Relaxed structures: F-43m TiNiSn(110) on F-43m BN(110)

3 cells of TiNiSn(110) on 8 of BN(110), with [1-1-2] along [001]; the film is strained by +0.1% and +0.1% in the plane and +0.1% along its normal. The learned potential PET-MAD placed the film on the substrate, for up to three pairs of terminations. DFT then relaxed up to 6 Å on each side of the interface, with the rest of the substrate held and the rest of the film rigid, and the same atoms of each slab alone.

The interface (88 B, 88 N, 33 Ni, 33 Sn and 33 Ti atoms), relaxed in r2SCAN+rVV10:
275
Lattice="0 7.2211 0 -10.2122 0 0 0 0 50.4" pbc="T T F"
N -8.936 2.765 7.351
N -6.383 2.765 7.351
N -3.83 2.765 7.351
N -1.277 2.765 7.351
N -8.936 6.375 7.351
N -6.383 6.375 7.351
N -3.83 6.375 7.351
N -1.277 6.375 7.351
B -7.66 3.421 7.571
B -5.107 3.421 7.571
B -2.554 3.421 7.571
B -0.001 3.421 7.571
B -7.66 7.031 7.571
B -5.107 7.031 7.571
B -2.554 7.031 7.571
B -0.001 7.031 7.571
N -7.66 0.923 8.592
N -5.106 0.923 8.592
N -2.553 0.923 8.592
N 0 0.923 8.592
B -8.936 1.801 8.574
B -6.383 1.801 8.574
B -3.83 1.801 8.574
B -1.277 1.801 8.574
N -7.66 4.534 8.592
N -5.106 4.534 8.592
N -2.553 4.534 8.592
N 0 4.534 8.592
B -8.936 5.412 8.574
B -6.383 5.412 8.574
B -3.83 5.412 8.574
B -1.277 5.412 8.574
N -8.936 2.706 9.899
N -6.383 2.706 9.899
N -3.83 2.706 9.899
N -1.277 2.706 9.899
B -7.659 3.607 9.915
B -5.106 3.607 9.915
B -2.553 3.607 9.915
B 0 3.607 9.915
N -8.936 6.317 9.899
N -6.383 6.317 9.899
N -3.83 6.317 9.899
N -1.277 6.317 9.899
B -7.659 7.217 9.915
B -5.106 7.217 9.915
B -2.553 7.217 9.915
B 0 7.217 9.915
N -7.659 0.903 11.168
N -5.106 0.903 11.168
N -2.553 0.903 11.168
N 0 0.903 11.168
B -8.936 1.805 11.168
B -6.383 1.805 11.168
B -3.83 1.805 11.168
B -1.276 1.805 11.168
N -7.659 4.513 11.168
N -5.106 4.513 11.168
N -2.553 4.513 11.168
N 0 4.513 11.168
B -8.936 5.416 11.168
B -6.383 5.416 11.168
B -3.83 5.416 11.168
B -1.276 5.416 11.168
B -7.659 0 12.444
B -5.106 0 12.444
B -2.553 0 12.444
B 0 0 12.444
N -8.936 2.708 12.444
N -6.383 2.708 12.444
N -3.83 2.708 12.444
N -1.276 2.708 12.444
B -7.659 3.611 12.444
B -5.106 3.611 12.444
B -2.553 3.611 12.444
B 0 3.611 12.444
N -8.936 6.319 12.444
N -6.383 6.319 12.444
N -3.83 6.319 12.444
N -1.276 6.319 12.444
N -7.659 0.903 13.721
N -5.106 0.903 13.721
N -2.553 0.903 13.721
N 0 0.903 13.721
B -8.936 1.805 13.721
B -6.383 1.805 13.721
B -3.83 1.805 13.721
B -1.276 1.805 13.721
N -7.659 4.513 13.721
N -5.106 4.513 13.721
N -2.553 4.513 13.721
N 0 4.513 13.721
B -8.936 5.416 13.721
B -6.383 5.416 13.721
B -3.83 5.416 13.721
B -1.276 5.416 13.721
B -7.659 0 14.997
B -5.106 0 14.997
B -2.553 0 14.997
B 0 0 14.997
N -8.936 2.708 14.997
N -6.383 2.708 14.997
N -3.83 2.708 14.997
N -1.276 2.708 14.997
B -7.659 3.611 14.997
B -5.106 3.611 14.997
B -2.553 3.611 14.997
B 0 3.611 14.997
N -8.936 6.319 14.997
N -6.383 6.319 14.997
N -3.83 6.319 14.997
N -1.276 6.319 14.997
N -7.659 0.903 16.274
N -5.106 0.903 16.274
N -2.553 0.903 16.274
N 0 0.903 16.274
B -8.936 1.805 16.274
B -6.383 1.805 16.274
B -3.83 1.805 16.274
B -1.276 1.805 16.274
N -7.659 4.513 16.274
N -5.106 4.513 16.274
N -2.553 4.513 16.274
N 0 4.513 16.274
B -8.936 5.416 16.274
B -6.383 5.416 16.274
B -3.83 5.416 16.274
B -1.276 5.416 16.274
N -1.28 2.7 17.545
B -10.21 3.591 17.535
B -7.655 3.608 17.548
B -2.56 3.6 17.526
N -8.936 6.317 17.541
N -6.382 6.324 17.545
N -3.829 6.323 17.535
N -1.268 6.31 17.547
B -10.208 7.206 17.516
B -7.646 0.003 17.563
B -5.112 0.007 17.561
N -8.937 2.696 17.555
N -6.386 2.709 17.555
N -3.829 2.704 17.553
B -5.111 3.614 17.554
B -2.556 7.212 17.551
N -2.553 0.897 18.846
N -0.007 0.908 18.844
B -3.831 1.792 18.848
B -1.295 1.775 18.84
N -7.665 4.544 18.834
N -5.096 4.528 18.827
N -2.549 4.531 18.829
N -0.005 4.509 18.827
B -8.939 5.392 18.815
B -3.85 5.424 18.816
B -1.276 5.389 18.831
N -7.655 0.908 18.869
N -5.107 0.929 18.859
B -8.91 1.766 18.861
B -6.372 1.809 18.878
B -6.378 5.44 18.87
B -0.022 7.03 19.822
B -2.537 3.48 19.881
N -8.927 2.758 20.032
B -10.19 3.484 19.951
B -7.659 3.55 19.99
N -3.85 6.317 20.021
N -1.284 2.733 20.083
N -6.362 2.799 20.072
N -3.777 2.751 20.107
B -5.079 3.596 20.059
N -8.98 6.319 20.05
N -6.392 6.336 20.077
N -1.266 6.328 20.078
B -7.659 7.105 20.102
B -2.565 7.109 20.107
B -5.134 7.187 20.121
Ti -3.15 1.497 21.756
Ni -8.749 3.33 21.893
Sn -4.492 5.457 21.973
Ti -9.418 5.782 22
Ni -1.781 5.839 21.957
Ti -6.137 3.079 22.099
Ni -5.233 0.781 22.217
Sn -7.824 0.888 22.268
Sn -0.972 3.523 22.42
Sn -7.903 4.422 24.107
Sn -1.122 6.896 24.1
Ti -9.591 1.966 24.248
Ni -1.93 2.095 24.16
Ni -5.367 4.443 24.204
Ti -2.877 4.551 24.155
Ni -8.762 6.821 24.226
Ti -6.129 6.82 24.213
Sn -4.467 2.049 24.269
Ni -8.75 3.242 26.236
Sn -1.104 3.279 26.249
Ti -9.605 5.658 26.244
Ni -1.943 5.691 26.234
Sn -7.879 0.829 26.275
Ni -5.342 0.837 26.298
Ti -2.765 0.847 26.255
Ti -6.21 3.252 26.263
Sn -4.492 5.663 26.291
Ti -9.601 2.05 28.34
Sn -4.494 2.048 28.34
Ni -1.941 2.05 28.34
Sn -7.898 4.455 28.34
Ni -5.345 4.457 28.34
Ti -2.793 4.457 28.34
Ni -8.749 6.864 28.34
Ti -6.197 6.864 28.34
Sn -1.09 6.862 28.34
Sn -7.898 0.845 30.425
Ni -5.345 0.846 30.425
Ti -2.793 0.846 30.425
Ni -8.749 3.253 30.425
Ti -6.197 3.253 30.425
Sn -1.09 3.252 30.425
Ti -9.601 5.66 30.425
Sn -4.494 5.659 30.425
Ni -1.941 5.66 30.425
Ti -9.601 2.05 32.51
Sn -4.494 2.048 32.51
Ni -1.941 2.05 32.51
Sn -7.898 4.455 32.51
Ni -5.345 4.457 32.51
Ti -2.793 4.457 32.51
Ni -8.749 6.864 32.51
Ti -6.197 6.864 32.51
Sn -1.09 6.862 32.51
Sn -7.898 0.845 34.595
Ni -5.345 0.846 34.595
Ti -2.793 0.846 34.595
Ni -8.749 3.253 34.595
Ti -6.197 3.253 34.595
Sn -1.09 3.252 34.595
Ti -9.601 5.66 34.595
Sn -4.494 5.659 34.595
Ni -1.941 5.66 34.595
Ti -9.601 2.05 36.68
Sn -4.494 2.048 36.679
Ni -1.941 2.05 36.68
Sn -7.898 4.455 36.679
Ni -5.345 4.457 36.68
Ti -2.793 4.457 36.68
Ni -8.749 6.864 36.68
Ti -6.197 6.864 36.68
Sn -1.09 6.862 36.679
Ni -5.345 0.845 38.745
Ti -2.791 0.849 38.742
Ni -8.749 3.252 38.745
Ti -6.195 3.256 38.742
Ti -9.599 5.663 38.742
Ni -1.941 5.659 38.745
Sn -7.897 0.847 38.763
Sn -1.089 3.254 38.763
Sn -4.493 5.661 38.763
Ni -1.947 2.042 40.839
Sn -4.487 2.06 40.799
Ni -5.351 4.449 40.839
Sn -7.891 4.467 40.799
Ni -8.755 6.856 40.839
Sn -1.083 6.874 40.799
Ti -9.601 2.05 40.871
Ti -2.793 4.457 40.871
Ti -6.197 6.864 40.871
Ni -5.383 0.793 42.787
Ti -2.852 0.765 42.774
Ni -8.787 3.2 42.787
Ti -6.256 3.172 42.774
Ti -9.66 5.579 42.774
Ni -1.979 5.607 42.787
Sn -7.941 0.784 43.06
Sn -1.133 3.191 43.06
Sn -4.537 5.598 43.06

The strained slab of F-43m TiNiSn(110) alone (33 Ni, 33 Sn and 33 Ti atoms), relaxed in r2SCAN+rVV10:
99
Lattice="0 7.2211 0 -10.2122 0 0 0 0 34.56" pbc="T T F"
Sn -7.938 0.794 6.707
Sn -1.13 3.201 6.706
Sn -4.534 5.608 6.706
Ti -2.826 0.805 7.014
Ni -5.34 0.859 7.019
Ti -6.23 3.212 7.014
Ni -8.744 3.266 7.019
Ti -9.634 5.619 7.014
Ni -1.936 5.673 7.019
Ti -9.565 2.105 8.902
Ni -1.938 2.064 8.933
Ni -5.342 4.471 8.933
Ti -2.756 4.512 8.901
Ni -8.746 6.878 8.933
Ti -6.16 6.919 8.901
Sn -4.457 2.111 9.001
Sn -7.861 4.518 9.001
Sn -1.052 6.925 9.001
Sn -7.883 0.877 11.016
Ni -5.326 0.883 11.043
Ti -2.777 0.873 11.041
Ni -8.73 3.29 11.043
Ti -6.182 3.28 11.041
Sn -1.075 3.284 11.016
Ti -9.586 5.687 11.041
Sn -4.479 5.691 11.016
Ni -1.922 5.697 11.043
Ti -9.579 2.089 13.11
Sn -4.472 2.087 13.11
Ni -1.919 2.089 13.11
Sn -7.876 4.495 13.11
Ni -5.323 4.496 13.11
Ti -2.771 4.496 13.11
Ni -8.727 6.903 13.11
Ti -6.175 6.903 13.11
Sn -1.068 6.902 13.11
Sn -7.876 0.884 15.194
Ni -5.323 0.886 15.195
Ti -2.771 0.886 15.195
Ni -8.727 3.293 15.195
Ti -6.175 3.293 15.195
Sn -1.068 3.291 15.194
Ti -9.579 5.7 15.195
Sn -4.472 5.698 15.194
Ni -1.919 5.7 15.195
Ti -9.579 2.089 17.28
Sn -4.472 2.087 17.279
Ni -1.919 2.089 17.28
Sn -7.876 4.495 17.279
Ni -5.323 4.496 17.28
Ti -2.771 4.496 17.28
Ni -8.727 6.903 17.28
Ti -6.175 6.903 17.28
Sn -1.068 6.902 17.279
Sn -7.876 0.884 19.364
Ni -5.323 0.886 19.365
Ti -2.771 0.886 19.364
Ni -8.727 3.293 19.365
Ti -6.175 3.293 19.364
Sn -1.068 3.291 19.364
Ti -9.579 5.7 19.364
Sn -4.472 5.698 19.364
Ni -1.919 5.7 19.365
Ti -9.579 2.089 21.449
Sn -4.472 2.087 21.449
Ni -1.919 2.089 21.449
Sn -7.876 4.495 21.449
Ni -5.323 4.496 21.449
Ti -2.771 4.496 21.449
Ni -8.727 6.903 21.449
Ti -6.175 6.903 21.449
Sn -1.068 6.902 21.449
Sn -7.875 0.886 23.533
Ni -5.323 0.884 23.515
Ti -2.769 0.889 23.511
Ni -8.727 3.291 23.515
Ti -6.173 3.296 23.511
Sn -1.067 3.293 23.533
Ti -9.577 5.703 23.511
Sn -4.471 5.7 23.533
Ni -1.919 5.698 23.515
Ti -9.579 2.089 25.64
Sn -4.465 2.099 25.569
Ni -1.925 2.082 25.608
Sn -7.87 4.506 25.569
Ni -5.329 4.489 25.608
Ti -2.771 4.496 25.64
Ni -8.733 6.896 25.608
Ti -6.175 6.903 25.64
Sn -1.061 6.913 25.569
Ti -2.83 0.804 27.543
Ti -6.234 3.211 27.543
Ti -9.638 5.618 27.543
Ni -5.361 0.833 27.557
Ni -8.765 3.24 27.557
Ni -1.957 5.647 27.557
Sn -7.919 0.824 27.83
Sn -1.111 3.231 27.83
Sn -4.515 5.638 27.83
